Relaxed structures: amorphous Ge16In13Te71

A learned potential made each cell by melting and quenching, and DFT then relaxed it at 0 K.

A cell of the glass, with its volume free (Ge16In12Te69), relaxed in r2SCAN+rVV10:
97
Lattice="14.9607 0 0 0 14.9607 0 0 0 14.9607" pbc="T T T"
Te 0.461 2.982 0.031
Te 9.327 11.244 0.039
Te 8.399 14.885 0.099
Ge 1.482 12.929 0.43
Te 5.696 3.44 0.486
In 8.488 2.68 0.691
Te 3.288 9.046 0.758
Te 6.811 10.468 0.781
Te 14.52 14.669 1.174
Te 13.168 10.841 1.349
In 12.954 3.628 1.494
Te 10.67 14.725 1.819
Te 4.182 1.021 1.892
Te 2.797 5.622 2.036
Te 10.571 7.563 2
Te 0.878 10.952 2.143
Te 6.543 7.123 2.347
In 2.176 2.912 2.408
Ge 13.212 8.025 2.399
Ge 6.316 4.575 2.811
Te 8.723 3.6 3.371
Te 14.041 5.444 3.436
Te 3.024 13.747 3.456
Ge 0.507 14.4 3.561
Te 12.618 1.786 3.677
Te 6.87 14.701 3.717
In 12.395 11.291 4.051
Ge 9.4 14.154 4.064
Te 5.494 11.005 4.288
Te 9.584 11.613 4.312
Te 2.196 8.05 4.421
Te 0.574 1.873 4.636
Te 7.843 7.692 4.713
Te 4.979 3.848 4.94
Te 12.134 8.632 4.873
Ge 12.713 4.026 5.212
Te 13.97 13.244 5.376
In 7.221 2.03 5.454
Ge 5.658 13.246 5.781
Te 10.56 5.239 5.865
Te 1.407 5.864 6.021
Te 10.115 0.746 6.071
Te 2.868 0.521 6.344
Te 5.696 7.451 6.439
Te 2.147 9.887 6.492
Ge 4.761 9.91 6.52
Te 7.734 12.032 7.103
Te 14.025 3.718 7.456
Te 13.644 8.081 7.614
Te 9.278 8.637 7.621
Te 11.539 11.729 7.663
Te 7.57 4.807 7.773
In 1.159 13.772 8.021
In 12.126 5.702 8.135
Te 6.478 1.053 8.324
Te 2.96 6.257 8.304
In 8.957 14.396 8.378
Te 4.496 3.915 8.502
Te 2.254 2.193 8.598
Te 5.411 11.416 8.632
Te 13.621 0.206 8.791
Ge 11.514 9.299 9.015
Ge 8.691 6.71 9.216
Te 0.45 11.312 9.238
Ge 13.181 12.632 9.439
Ge 7.928 2.936 9.565
Te 10.263 1.82 9.921
Te 14.695 7.581 10.328
Te 2.903 14.568 10.352
Te 0.599 4.981 10.541
Te 10.729 5.858 10.559
Te 9.318 12.755 10.834
Te 6.714 7.178 10.868
Te 8.043 9.529 11.366
Te 3.336 9.92 11.387
In 13.975 1.268 11.458
Ge 11.876 12.537 11.545
Te 7.148 3.7 11.926
Te 13.333 3.979 11.956
Ge 2.649 12.425 12.049
Te 6.012 12.891 12.027
In 9.356 0.302 12.264
Te 1.653 1.037 12.406
Te 6.516 0.998 12.362
Te 12.179 10.097 12.461
Te 3.133 5.983 12.712
In 5.736 10.249 13.108
Te 12.203 14.639 13.123
Te 0.287 11.873 13.208
Ge 9.831 9.296 13.377
In 1.506 9.181 13.525
Te 4.002 13.253 14.138
Te 14.511 7.224 14.206
Te 5.092 7.388 14.217
Te 10.182 6.885 14.298
Te 10.998 3.415 14.476
Ge 1.449 5.501 14.728

A cell of the glass, with its volume free (Ge16In14Te73), relaxed in r2SCAN+rVV10:
103
Lattice="15.3318 0 0 0 15.3318 0 0 0 15.3318" pbc="T T T"
Te 14.25 9.656 0.091
Ge 1.368 8.769 0.226
Te 10.622 3.342 0.438
Te 6.268 13.422 0.497
Te 5.361 6.381 0.741
Te 6.909 8.693 0.767
In 10.422 0.46 0.929
Te 15.121 4.303 0.864
Te 13.139 15.247 0.982
Te 8.887 11.688 1.301
Te 6.108 2.474 1.367
Te 11.609 11.601 1.822
Ge 6.605 0.057 2.168
Te 12.325 7.358 2.169
In 2.68 13.617 2.193
Te 2.036 1.098 2.324
Te 4.243 11.075 2.471
Te 1.537 7.632 2.596
Te 8.462 5.429 2.726
Te 0.14 12.076 2.723
Ge 4.015 6.659 2.999
Ge 7.64 7.886 3.139
Te 8.958 0.014 3.34
Ge 14.337 3.687 3.255
Te 11.755 3.208 3.534
Ge 11.622 9.556 3.46
Ge 10.878 5.706 3.622
Te 3.52 4.258 3.842
Ge 8.956 12.525 3.874
In 1.976 10.328 4.081
Te 4.92 14.839 4.105
Te 0.201 1.528 4.328
Te 9.223 9.389 4.613
Te 5.529 7.965 4.691
Te 12.02 13.962 4.675
Te 6.31 12.504 4.817
Te 14.906 5.614 4.955
Te 6.495 3.569 5.133
Ge 14.192 12.521 5.102
Te 13.29 10.004 5.403
Te 2.596 12.716 5.817
Te 8.932 2.617 6.127
Te 1.637 8.359 6.055
In 1.482 3.666 6.158
Te 11.065 6.431 6.184
Te 12.533 0.669 6.463
Ge 13.209 4.771 7.015
Te 3.27 1.443 7.204
Ge 5.051 3.36 7.307
Te 3.584 5.589 7.327
Te 9.012 12.217 7.351
Te 0.287 13.252 7.438
Ge 9.568 4.683 7.562
Te 5.611 9.914 8.082
In 4.253 12.424 8.093
Te 5.992 14.668 8.279
Te 15.009 2.808 8.367
Te 13.473 7.078 8.361
Te 7.505 5.947 8.478
Te 1.354 9.525 8.489
Te 11.457 11.794 8.599
In 11.964 14.569 8.773
Te 11.182 3.515 9.291
Te 6.618 3.478 9.41
Ge 8.091 13.554 9.38
Ge 3.6 8.959 9.626
Te 9.544 0.428 9.758
Te 2.096 2.659 9.872
Te 9.781 8.527 9.902
Te 2.193 12.853 9.937
Te 4.278 6.466 10.045
Te 14.379 14.491 10.212
Te 15.179 6.31 10.406
In 7.2 9.637 10.481
Te 5.443 0.755 10.874
Te 13.754 10.254 10.988
In 2.65 0.053 11.078
In 12.95 4.691 11.162
In 10.733 11.018 11.432
Te 7.852 12.176 11.558
Te 3.596 10.328 11.785
Ge 14.005 12.657 12.062
Te 13.37 2.049 12.322
In 10.776 0.725 12.393
Te 1.237 3.97 12.423
Ge 9.724 7.557 12.38
Te 5.732 8.263 12.46
Te 5.128 3.246 12.622
Te 7.66 6.054 12.714
In 14.317 8.163 12.943
Te 9.582 3.445 13.115
Te 11.703 13.229 13.086
Te 11.974 6.392 13.221
Te 1.163 0.057 13.538
Te 1.528 7.035 13.666
Te 0.656 12.676 13.734
Te 9.867 9.662 13.816
Te 8.735 14.974 14.101
In 7.277 2.134 14.192
Te 2.977 3.036 14.395
Te 3.789 14.396 14.933
In 13.322 2.428 15.134
Te 3.308 10.452 15.242

A cell of the glass, with its volume free (Ge16In12Te69), relaxed in r2SCAN+rVV10:
97
Lattice="14.8311 0 0 0 14.8311 0 0 0 14.8311" pbc="T T T"
Te 7.673 1.579 0.096
Te 4.695 3.813 0.248
Te 3.605 10.319 0.333
Te 11.553 7.199 0.441
Te 9.293 3.762 0.587
Te 4.602 14.424 0.702
In 1.497 13.906 0.912
Ge 12.447 9.756 1.066
Te 4.896 7.836 1.238
Te 13.416 13.107 1.178
Te 14.387 6.231 1.346
Ge 8.948 14.221 1.338
Te 1.144 1.824 1.411
Te 1.061 10.047 1.714
Te 10.019 10.855 1.712
Ge 3.686 1.881 1.781
In 7.76 8.964 1.767
Te 6.315 5.069 2.198
Te 10.832 1.202 2.312
In 4.443 12.168 2.444
Te 1.994 5.75 2.957
Ge 6.889 1.964 3.115
Ge 11.282 6.896 3.09
Te 1.721 12.275 3.36
Ge 12.441 14.225 3.362
Te 12.589 4.673 3.591
Te 8.743 6.852 3.647
Te 7.402 14.15 3.644
Te 4.262 8.481 3.934
Te 6.206 10.504 3.885
Te 4.342 2.304 4.34
Ge 4.457 5.136 4.263
Te 12.167 9.095 4.33
Te 14.056 1.036 4.578
Te 8.601 3.142 4.868
In 0.031 5.641 5.109
Te 11.137 12.648 5.062
Te 14.794 8.606 5.189
Ge 9.408 0.428 5.287
Te 3.866 13.946 5.805
Te 8.474 9.154 5.947
Te 6.372 5.609 6.285
In 1.081 14.583 6.408
Te 3.744 11.277 6.643
Te 10.603 5.656 6.969
Te 11.901 1.347 7.111
Te 2.653 7.612 7.144
Te 8.227 11.703 7.058
Te 1.917 4.856 7.25
Ge 12.28 13.571 7.337
Te 14.595 12.351 7.393
In 7.298 3.007 7.488
Te 8.088 0.184 7.728
Te 13.291 5.365 7.756
Ge 9.711 7.95 7.921
In 13.99 8.141 7.934
Te 0.683 1.965 8.069
Te 5.177 7.266 8.211
Te 11.598 9.721 8.352
Te 5.881 11.242 8.538
In 5.314 14.391 8.463
Te 4.701 2.534 8.688
Te 8.994 4.343 9.418
Ge 10.888 0.993 9.685
Te 11.33 13.206 9.762
Te 2.853 13.513 9.774
Te 8.214 7.31 10.007
Te 0.302 8.869 10.41
In 1.724 1.14 10.564
Te 1.26 4.464 10.674
Te 8.154 10.167 10.796
Te 12.957 2.326 10.934
Ge 5.6 2.05 11.11
In 12.313 9.057 11.083
Te 3.855 10.339 11.172
Te 6.728 14.505 11.345
Te 11.602 6.382 11.474
Te 3.585 6.022 11.58
Te 7.275 3.948 11.753
In 14.334 6.421 11.903
Te 14.401 0.017 12.085
Te 9.14 1.207 12.052
Ge 3.823 12.904 12.249
Ge 6.063 9.769 12.36
Te 3.526 1.866 12.658
Te 10.337 13.612 12.936
Te 5.948 7.255 13.065
Te 11.407 3.017 13.345
Te 12.169 10.782 13.266
Te 1.242 12.572 13.26
Te 0.547 4.081 13.405
Ge 9.358 10.465 13.8
Ge 2.553 5.897 14.133
Te 8.865 7.645 14.177
Te 0.521 8.006 14.18
Te 6.587 11.317 14.37
In 12.172 0.414 14.464

A cell of the glass, with its volume free (Ge16In14Te73), relaxed in r2SCAN+rVV10:
103
Lattice="15.3959 0 0 0 15.3959 0 0 0 15.3959" pbc="T T T"
Te 12.148 10.587 0.019
In 14.724 1.145 0.139
Te 11.766 1.127 0.362
In 1.07 12.143 0.542
Te 14.086 13.735 0.475
Ge 12.079 8.023 0.64
Te 8.116 1.43 0.671
Ge 5.239 14.102 1.049
Te 8.843 13.141 1.079
Te 3.877 2.651 1.185
Te 8.524 10.387 1.246
Ge 5.537 7.053 1.386
Te 2.966 6.511 1.747
Ge 5.791 1.024 1.752
Te 9.823 7.456 1.804
Te 0.035 3.193 1.948
In 8.131 3.915 1.998
Te 13.779 6.852 2.321
Te 10.803 4.75 2.549
Te 2.146 9.376 2.857
Te 5.219 12.303 2.984
Te 2.098 0.522 3.121
Te 0.631 11.833 3.325
Te 12.124 13.566 3.281
Te 11.678 1.869 3.541
Te 6.635 7.302 3.745
Te 12.492 10.538 3.734
Ge 14.102 2.488 4.138
Te 6.426 4.506 4.103
Te 2.523 5.22 4.135
In 2.862 13.401 4.065
Te 5.935 1.264 4.37
Te 8.793 11.077 4.637
Te 8.424 0.127 4.715
Te 12.724 7.886 4.95
Te 15.381 0.209 5.021
Te 3.712 9.638 5.097
In 6.988 13.171 5.141
Te 9.964 7.144 5.185
Te 14.722 4.502 5.711
Te 11.414 13.731 5.958
In 2.802 7.207 6.178
Ge 12.655 11.366 6.198
Te 3.603 2.85 6.762
Te 2.841 13.309 6.87
Te 15.121 11.75 6.962
Ge 9.174 10.756 7.12
Te 0.223 7.343 7.24
In 1.95 0.671 7.348
Te 11.754 1.863 7.386
Te 9.723 5.503 7.435
Ge 13.403 15.09 7.387
Te 5.611 13.234 7.64
Te 5.049 6.275 7.692
Te 7.177 9.183 7.933
Te 11.468 9.843 7.93
Ge 13.7 3.547 7.954
Te 7.204 1.18 8.534
Te 8.654 12.803 8.801
Te 0.191 2.202 9.205
Te 4.824 2.556 9.285
Te 12.591 5.51 9.377
In 8.539 7.106 9.445
Ge 14.731 12.324 9.517
Te 12.466 13.729 9.605
Ge 10.717 0.936 9.865
Te 8.823 2.999 9.894
In 0.548 7.904 9.943
Te 2.986 0.187 10.148
Ge 4.279 6.856 10.078
Ge 7.993 10.569 10.069
Te 3.015 9.063 10.554
Te 13.968 9.979 10.649
Te 2.832 4.832 10.88
Te 1.43 13.114 10.905
Te 9.967 9.081 10.997
Te 14.668 5.71 11.217
In 5.759 14.431 11.167
Ge 14.767 0.331 11.306
Te 12.572 2.128 11.504
Te 6.527 6.581 11.573
Te 5.944 10.764 11.616
Te 9.43 14.927 12.404
Te 5.594 1.965 12.502
In 8.363 2.155 12.782
Te 13.451 13.701 13.096
Ge 11.737 0.33 13.235
Te 0.725 1.666 13.239
Te 9.825 4.522 13.244
Te 3.893 12.772 13.181
Ge 6.788 8.845 13.257
Te 2.814 5.636 13.507
Te 12.791 7.115 13.588
In 14.127 9.731 13.55
Te 9.268 9.579 13.998
In 4.925 3.973 14.347
Te 1.323 9.82 14.479
Te 6.749 13.234 14.546
Te 14.244 5.124 15.129
Te 4.962 9.038 15.14
Te 7.148 5.603 15.246
Te 2.828 14.324 15.242
In 11.608 3.954 15.322

A cell of the glass, with its volume free (Ge16In12Te69), relaxed in r2SCAN+rVV10:
97
Lattice="15.0471 0 0 0 15.0471 0 0 0 15.0471" pbc="T T T"
Ge 8.874 8.085 0.071
Te 7.043 10.022 0.15
Te 7.926 5.681 0.427
Te 12.203 2.629 0.451
Te 3.545 5.372 0.767
Te 8.931 12.32 0.989
Te 7.393 2.185 1.388
Te 11.002 14.544 1.39
Te 1.279 1.189 1.648
Te 10.822 8.612 1.72
Ge 0.534 7.498 1.994
Te 3.152 7.833 1.972
Te 4.745 12.578 2.53
Te 0.269 4.943 2.61
In 9.574 1.431 2.939
Te 0.094 12.563 3.065
In 2.503 14.184 3.082
In 4.699 4.453 3.174
Te 5.394 1.769 3.327
Te 10.301 5.389 3.284
Te 14.397 1.608 3.663
In 12.903 6.082 3.693
Te 13.981 8.686 3.712
In 12.691 14.202 3.713
In 8.916 12.253 3.779
Te 6.577 6.636 3.861
Te 11.612 11.453 4.048
Te 7.274 10.098 4.666
Te 10.754 3.087 4.867
Ge 4.974 11.434 4.863
Te 3.054 9.562 5.015
Te 8.595 14.747 5.088
Ge 0.936 6.799 5.416
Te 10.448 8.512 5.387
Ge 4.604 7.485 5.452
Te 3.286 5.219 5.586
Te 3.047 0.105 5.716
Te 0.155 11.849 5.738
Ge 1.06 2.179 5.824
Te 14.104 4.822 6.049
Te 11.172 15.004 6.112
In 7.531 5.809 6.515
Te 10.997 10.912 6.843
Te 7.28 3.087 6.864
Ge 1.332 13.733 7.171
Te 5.167 12.427 7.282
Te 9.941 6.809 7.498
In 6.838 10.217 7.595
Te 14.637 0.677 7.661
Te 13.673 9.412 7.846
Te 5.599 7.613 7.9
Te 1.26 7.953 8.015
Te 13.049 5.49 8.52
Te 2.195 4.013 8.673
Te 11.456 2.566 8.872
Te 8.193 14.331 8.906
Te 5.687 3.648 9.13
Ge 0.428 5.793 9.318
Te 9.152 10.072 9.264
Te 1.33 12.124 9.337
Te 3.901 0.445 9.841
In 1.345 1.604 9.789
Te 12.131 13.186 9.87
Ge 9.487 1.267 10.007
Ge 9.628 12.531 10.111
Te 12.631 8.777 10.311
Te 9.415 5.032 10.36
Ge 7.779 2.983 10.5
Ge 3.164 13.221 10.808
Te 5.236 11.622 10.971
Te 3.285 6.532 11.121
Te 7.602 7.041 11.134
In 12.52 2.777 11.482
In 13.285 11.245 11.649
Te 0.536 5.935 11.888
Te 0.98 10.296 11.9
Ge 6.486 13.946 11.948
Te 0.172 2.083 12.327
Te 4.624 3.983 12.256
Te 10.621 0.828 12.447
Te 12.416 5.462 12.367
Ge 7.688 10.201 12.473
Te 8.861 12.662 12.643
Te 6.885 2.256 12.818
Te 10.094 8.45 12.776
Te 14.7 14.417 12.948
Ge 2.159 13.649 13.049
Te 4.233 8.245 13.068
In 6.054 6.108 13.415
Te 9.7 2.992 14.204
Te 3.555 0.439 14.261
Te 1.963 11.377 14.264
Te 12.53 11.799 14.293
Te 14.621 8.151 14.625
Ge 12.12 9.238 14.577
Te 5.807 13.908 14.624
Te 13.453 5.115 14.947

A cell of the glass, with its volume free (Ge16In14Te73), relaxed in r2SCAN+rVV10:
103
Lattice="15.3265 0 0 0 15.3265 0 0 0 15.3265" pbc="T T T"
In 12.02 10.65 0.063
Te 4.256 9.757 0.282
Te 13.592 13.705 0.318
In 9.532 0.178 0.632
Te 5.191 5.503 0.642
In 6.924 9.163 0.771
In 2.756 14.649 0.822
Te 3.562 2.036 0.932
Te 0.251 10.556 0.998
Te 10.762 7.962 1.384
Te 13.562 6.56 1.74
Te 11.759 1.47 1.839
Te 0.079 15.265 1.998
Te 0.998 5.596 2.092
In 1.312 8.328 2.425
Te 9.92 3.715 2.453
Te 8.692 13.588 2.509
Te 4.344 13.179 2.686
Te 11.626 12.001 2.936
Te 3.917 9.282 3.053
Ge 14.192 11.111 3.181
Te 7.619 5.56 3.279
Ge 10.302 9.639 3.277
Te 7.729 10.158 3.336
Te 6.806 1.427 3.392
Te 2.224 1.798 3.446
In 12.104 5.032 3.681
Ge 2.351 11.558 3.698
In 4.406 0.225 4.234
Te 15.125 13.371 4.28
Ge 6.391 3.696 4.621
Te 14.828 8.909 4.62
Te 13.968 3.142 4.839
Te 3.867 4.257 5.005
In 8.665 14.928 5.009
Te 12.529 0.344 5.548
Te 4.767 6.891 5.498
Te 11.142 9.125 5.692
Te 10.813 6.408 5.888
Te 10.117 1.852 5.954
Te 0.618 5.562 6.049
Ge 7.587 6.784 6.033
Te 6.742 9.526 6.092
Te 11.058 13.133 6.269
Te 3.207 11.602 6.365
Te 1.449 0.965 6.67
In 1.062 9.831 6.788
Te 6.88 13.631 6.837
Te 7.604 3.604 6.981
Te 4.36 15.263 7.084
In 1.19 13.498 7.245
Ge 13.818 4.331 7.313
Te 1.57 7.34 8.038
Te 14.404 11.552 7.954
Ge 4.253 6.706 8.117
Ge 13.039 0.405 8.345
In 5.597 2.234 8.461
Te 11.272 2.416 8.683
Ge 7.486 7.512 8.725
Te 5.34 9.166 8.709
Te 15.139 2.25 8.825
Te 13.179 7.723 8.838
Te 10.824 13.479 9.001
Te 3.552 3.931 9.31
In 8.164 14.324 9.275
Te 9.183 9.353 9.609
Te 9.862 5.297 10.004
Te 1.697 13.773 10.101
Ge 11.017 7.626 10.224
Ge 0.282 11.576 10.354
Te 4.584 12.775 10.569
Te 6.962 1.095 10.705
Te 13.073 3.314 10.833
Te 1.926 9.681 10.85
Te 7.219 5.883 10.93
In 15.151 7.754 10.852
Te 7.359 12.094 10.961
Te 2.707 2.05 11.205
Te 0.799 5.235 11.393
Te 13.963 14.734 11.476
Te 4.216 6.905 11.685
Ge 4.761 15.033 12.116
Te 11.693 1.082 12.242
Te 13.719 11.672 12.204
Te 5.605 9.164 12.535
Ge 8.038 7.991 12.639
Te 11.264 8.235 12.755
Te 4.528 2.95 13.106
Te 9.514 3.432 13.086
Te 13.92 8.896 13.196
Ge 7.941 12.82 13.44
Te 2.153 13.452 13.702
Te 10.352 13.933 13.681
Ge 3.683 5.366 13.823
Ge 15.178 14.694 13.807
Te 1.072 5.555 14.237
Te 11.63 4.826 14.287
Te 6.003 14.117 14.435
Te 8.824 10.642 14.597
Te 0.248 1.83 14.652
In 12.798 2.337 14.704
Te 7.897 2.254 14.993
Te 7.64 6.58 15.068
